Relaxed structures from a DFT study of the coincidence interface of tetragonal MoSi2(110) with β-Si3N4(0001)

They can include metastable forms and reference structures, such as a clean host or a free molecule. Learned potentials proposed many of the starting structures, and made any amorphous part.

A slab (Mo18N32Si60), relaxed in r2SCAN with the first 23 atoms held:
110
Lattice="6.7653 3.9183 0 -6.7868 3.9183 0 0 0 36.6881" pbc="T T F"
N -0.237 2.461 15.19
N -4.623 2.764 15.167
Si 3.913 4.116 15.247
N -2.154 6.42 15.176
Si 1.504 2.248 15.254
Si 1.093 5.274 15.31
N 2.167 3.876 15.375
N 2.047 1.276 16.575
Si -4.085 3.576 16.59
N 4.467 5.071 16.552
Si -1.153 2.476 16.669
N -2.33 3.887 16.673
N 0.05 5.395 16.722
Si -1.728 5.633 16.664
Si 1.743 1.267 18.322
Si 4.189 4.92 18.293
Si -0.14 4.968 18.513
Si -2.494 3.752 18.691
Mo 1.912 6.417 18.825
Mo -0.333 2.449 19.037
Si 2.005 3.74 18.997
Si 6.443 3.812 18.964
Mo -2.563 6.352 18.952
N 2.169 3.863 6.397
N -0.302 2.46 6.598
N -4.591 2.791 6.598
N -2.161 6.345 6.602
Si 1.282 2.413 6.834
Si 3.868 3.818 6.835
Si 1.354 5.355 6.841
Si -1.313 2.443 7.944
Si -4.104 3.679 7.943
Si -1.639 5.476 7.947
N 1.976 1.413 8.036
N -2.353 3.866 7.972
N 4.381 4.921 8.036
N 0.143 5.253 8.045
N 2.169 3.864 9.443
Si 1.424 2.238 9.503
N -0.336 2.393 9.462
N -4.634 2.859 9.462
Si 3.951 4.031 9.503
Si 1.13 5.322 9.513
N -2.081 6.349 9.464
N 1.94 1.384 10.923
Si -1.309 2.439 10.9
Si -4.111 3.684 10.896
N -2.352 3.868 10.915
N 4.431 4.908 10.921
N 0.135 5.304 10.939
Si -1.632 5.483 10.902
N -0.31 2.422 12.342
N -4.625 2.832 12.339
N -2.109 6.362 12.342
Si 1.453 2.249 12.365
N 2.172 3.869 12.387
Si 3.936 4.056 12.364
Si 1.123 5.299 12.389
N 1.958 1.382 13.791
Si -1.289 2.447 13.79
Si -4.109 3.678 13.77
N -2.347 3.875 13.836
N 4.435 4.93 13.783
N 0.124 5.306 13.831
Si -1.637 5.501 13.787
Si -3.727 3.095 21.022
Si 3.069 1.777 21.11
Si 5.298 3.089 21.105
Si 0.799 5.723 21.098
Mo 0.808 0.474 21.188
Si -1.466 1.789 21.152
Si 0.806 3.095 21.153
Mo -1.461 4.4 21.17
Mo 3.049 4.417 21.193
Si 1.934 1.135 23.395
Mo -0.326 2.442 23.426
Mo 4.189 2.445 23.419
Si -2.577 3.758 23.354
Si 1.942 3.761 23.372
Si 6.459 3.755 23.367
Si -0.344 5.051 23.376
Si 4.179 5.056 23.408
Mo 1.925 6.366 23.412
Si -3.719 3.097 25.643
Si 0.804 5.716 25.645
Mo 0.811 0.487 25.666
Si -1.444 1.798 25.658
Si 3.074 1.797 25.653
Si 0.8 3.098 25.656
Si 5.318 3.094 25.651
Mo -1.457 4.406 25.663
Mo 3.06 4.405 25.668
Si 1.923 1.13 27.935
Mo -0.323 2.447 27.909
Mo 4.195 2.446 27.908
Si -2.569 3.762 27.935
Si 1.948 3.762 27.939
Si 6.466 3.762 27.937
Si -0.347 5.049 27.933
Si 4.171 5.049 27.936
Mo 1.925 6.365 27.905
Mo 0.812 0.486 30.098
Mo -1.458 4.405 30.098
Mo 3.059 4.406 30.099
Si -1.423 1.809 30.171
Si 3.095 1.809 30.17
Si -3.741 3.083 30.169
Si 0.776 3.083 30.172
Si 5.293 3.083 30.171
Si 0.825 5.727 30.167
